Relaxed crystal structures

YSb3Te6 (P21/m), relaxed in r2SCAN+rVV10:
{"group": "P2_1/m", "cell": {"a": 12.932, "b": 4.229, "c": 12.899, "beta": 109.24}, "sites": [["Y", "2e", 0.1919, 0.25, 0.0413], ["Sb", "2e", 0.343, 0.25, 0.4481], ["Sb", "2e", 0.6037, 0.25, 0.1428], ["Sb", "2e", 0.9577, 0.25, 0.6964], ["Te", "2e", 0.1258, 0.25, 0.4742], ["Te", "2e", 0.2359, 0.25, 0.8026], ["Te", "2e", 0.5715, 0.25, 0.3904], ["Te", "2e", 0.6109, 0.25, 0.9227], ["Te", "2e", 0.7641, 0.25, 0.7572], ["Te", "2e", 0.9713, 0.25, 0.1053]]}

YSb3Te6 (R3m), relaxed in r2SCAN+rVV10:
{"group": "R3m", "cell": {"a": 4.303, "c": 61.93}, "sites": [["Te", "3a", 0, 0, 0], ["Y", "3a", 0, 0, 0.6933], ["Te", "3a", 0, 0, 0.3917], ["Sb", "3a", 0, 0, 0.092], ["Te", "3a", 0, 0, 0.7852], ["Te", "3a", 0, 0, 0.4988], ["Sb", "3a", 0, 0, 0.1931], ["Te", "3a", 0, 0, 0.8909], ["Sb", "3a", 0, 0, 0.5901], ["Te", "3a", 0, 0, 0.2837]]}

YSb3Te6 (R-3m), no spin, relaxed in r2SCAN+rVV10:
{"group": "R-3m", "cell": {"a": 4.301, "c": 124.58}, "sites": [["Te", "3a", 0, 0, 0], ["Y", "6c", 0, 0, 0.3495], ["Te", "6c", 0, 0, 0.6958], ["Te", "6c", 0, 0, 0.0549], ["Sb", "6c", 0, 0, 0.4018], ["Te", "6c", 0, 0, 0.751], ["Sb", "6c", 0, 0, 0.1001], ["Te", "6c", 0, 0, 0.447], ["Te", "6c", 0, 0, 0.8039], ["Sb", "6c", 0, 0, 0.1508], ["Te", "3b", 0, 0, 0.5]]}

ScAsTe (Pnma), relaxed in r2SCAN+rVV10:
{"group": "Pnma", "cell": {"a": 7.215, "b": 3.91, "c": 9.442}, "sites": [["Sc", "4c", 0.2363, 0.25, 0.1588], ["As", "4c", 0.102, 0.25, 0.4588], ["Te", "4c", 0.0788, 0.25, 0.8508]]}

ScAsTe (P4/nmm), relaxed in r2SCAN+rVV10:
{"group": "P4/nmm", "origin": 2, "cell": {"a": 3.903, "c": 8.678}, "sites": [["Sc", "2c", 0.25, 0.25, 0.2492], ["As", "2a", 0.75, 0.25, 0], ["Te", "2c", 0.25, 0.25, 0.6298]]}

ScAsTe (P4/nmm), relaxed in r2SCANh:
{"group": "P4/nmm", "origin": 2, "cell": {"a": 3.901, "c": 8.754}, "sites": [["Sc", "2c", 0.25, 0.25, 0.2478], ["As", "2a", 0.75, 0.25, 0], ["Te", "2c", 0.25, 0.25, 0.6313]]}

OsSbTe (P-1), no spin, relaxed in r2SCAN+rVV10:
{"group": "P-1", "cell": {"a": 6.636, "b": 6.552, "c": 6.738, "alpha": 88.9, "beta": 113.86, "gamma": 91.37}, "sites": [["Os", "2i", 0.2247, 0.0013, 0.2051], ["Os", "2i", 0.2281, 0.4993, 0.7085], ["Sb", "2i", 0.353, 0.1315, 0.6185], ["Sb", "2i", 0.1531, 0.8642, 0.8203], ["Te", "2i", 0.3558, 0.3592, 0.1175], ["Te", "2i", 0.1531, 0.6449, 0.3264]]}

CaSb2Te4 (R-3m), relaxed in r2SCAN+rVV10:
{"group": "R-3m", "cell": {"a": 4.341, "c": 42.361}, "sites": [["Ca", "3a", 0, 0, 0], ["Sb", "6c", 0, 0, 0.4254], ["Te", "6c", 0, 0, 0.1309], ["Te", "6c", 0, 0, 0.2885]]}
